Relaxed surfaces of K3OCl (Pnma)

Miller indices refer to the conventional cell with roughly a = 7.3 Å, b = 10.2 Å, c = 7.2 Å. A slab's termination, or an adsorbate's site, needn't be the most stable one. Unless it was free, the lattice is the bulk crystal's, which may come from another functional.

A (010) slab (8 Cl, 24 K and 8 O atoms), relaxed in r2SCAN+rVV10 with the first 20 atoms held:
40
Lattice="7.0905 0 0 0 7.2651 0 0 0 33.7054" pbc="T T F"
Cl 3.457 0.34 12.853
K 4.056 3.472 12.853
Cl 0.088 3.973 12.853
K 6.579 7.105 12.853
K 1.467 2.12 15.001
K 2.078 5.753 15.001
O 0 0 15.39
O 3.545 3.633 15.39
K 5.012 1.513 15.779
K 5.623 5.145 15.779
K 0.511 0.16 17.926
Cl 7.003 3.292 17.926
K 3.034 3.793 17.926
Cl 3.633 6.925 17.926
K 5.012 1.513 20.074
K 5.623 5.145 20.074
O 0 0 20.463
O 3.545 3.633 20.463
K 1.467 2.12 20.852
K 2.078 5.753 20.852
K 0.374 0.16 7.854
K 3.171 3.792 7.854
Cl 0.059 3.324 8.031
Cl 3.486 6.957 8.031
K 5.028 1.538 9.985
K 5.608 5.171 9.985
O 7.087 0.004 10.3
O 3.548 3.637 10.3
K 1.494 2.101 10.692
K 2.051 5.733 10.692
K 4.091 3.482 23
K 6.545 7.114 23
Cl 3.403 0.33 23.068
Cl 0.143 3.963 23.068
K 1.555 2.036 25.217
K 1.99 5.668 25.217
O 6.999 0.032 25.495
O 3.637 3.664 25.495
K 4.938 1.478 25.996
K 5.697 5.11 25.996

A (100) slab (8 Cl, 24 K and 8 O atoms), relaxed in r2SCAN+rVV10:
40
Lattice="7.0905 0 0 0 10.1465 0 0 0 29.4828" pbc="T T F"
K 1.289 0.073 8.178
K 1.289 5.001 8.178
K 4.107 2.537 8.893
O 3.407 0.087 9.313
O 3.407 4.986 9.313
K 3.609 7.61 9.278
Cl 0.171 7.61 9.415
Cl 0.078 2.537 9.626
K 5.573 5.296 10.776
K 5.573 9.924 10.776
K 2.124 0.339 11.536
K 2.124 4.734 11.536
Cl 3.663 7.61 12.509
K 6.549 2.537 12.811
O 7.045 0.028 12.913
O 7.045 5.045 12.913
K 0.418 7.61 12.862
Cl 3.443 2.537 13.381
K 4.982 5.458 14.433
K 4.982 9.762 14.433
K 1.437 0.385 15.05
K 1.437 4.688 15.05
Cl 6.988 7.61 16.102
K 3.963 2.537 16.621
O 3.499 5.101 16.57
O 3.499 10.119 16.57
K 3.004 7.61 16.672
Cl 0.118 2.537 16.973
K 5.669 5.412 17.947
K 5.669 9.808 17.947
K 2.028 0.222 18.707
K 2.028 4.851 18.707
Cl 3.623 7.61 19.857
Cl 3.716 2.537 20.068
K 0.063 2.537 20.205
O 6.952 5.161 20.17
O 6.952 10.059 20.17
K 0.562 7.61 20.589
K 4.834 5.146 21.304
K 4.834 10.074 21.304

A (101) slab (12 Cl, 36 K and 12 O atoms), relaxed in r2SCAN+rVV10 with the first 20 atoms held:
60
Lattice="10.1465 0 0 0 10.1517 0 0 0 29.0239" pbc="T T F"
Cl 2.537 7.487 12.854
Cl 2.537 2.534 12.98
K 5.462 9.412 13.148
K 9.757 9.412 13.148
K 0.389 5.198 13.161
K 4.684 5.198 13.161
Cl 7.61 1.924 13.33
Cl 7.61 7.123 13.455
K 7.61 4.463 15.214
K 0.389 2.171 15.261
K 4.684 2.171 15.261
K 2.537 9.31 15.438
O 0 4.705 15.692
O 5.073 4.705 15.692
O 0 9.781 15.692
O 5.073 9.781 15.692
K 7.61 0.101 15.946
K 5.462 7.239 16.123
K 9.757 7.239 16.123
K 2.537 4.948 16.17
K 0.34 0.073 8.152
K 4.734 0.073 8.152
K 5.433 4.522 8.192
K 9.787 4.522 8.192
Cl 2.537 7.911 8.167
Cl 2.537 2.293 8.301
Cl 7.61 6.971 8.408
Cl 7.61 2.228 8.494
K 7.61 9.639 10.144
K 0.309 7.357 10.238
K 4.764 7.357 10.238
K 2.537 4.47 10.453
O 5.085 4.803 10.62
O 10.134 4.803 10.62
O 5.1 9.891 10.597
O 10.12 9.891 10.597
K 2.537 10.146 10.946
K 7.61 5.153 10.977
K 5.385 2.257 11.051
K 9.835 2.257 11.051
Cl 2.537 2.351 17.925
Cl 2.537 7.427 18.145
K 0.45 0.002 18.247
K 4.623 0.002 18.247
K 5.474 4.148 18.197
K 9.746 4.148 18.197
Cl 7.61 6.925 18.481
Cl 7.61 1.855 18.615
K 0.19 7.118 20.315
K 4.883 7.118 20.315
K 2.537 4.318 20.516
K 7.61 9.426 20.482
O 5.114 4.543 20.676
O 10.105 4.543 20.676
O 0.081 9.696 20.73
O 4.993 9.696 20.73
K 7.61 5.036 21.137
K 5.441 2.037 21.177
K 9.779 2.037 21.177
K 2.537 9.616 21.492
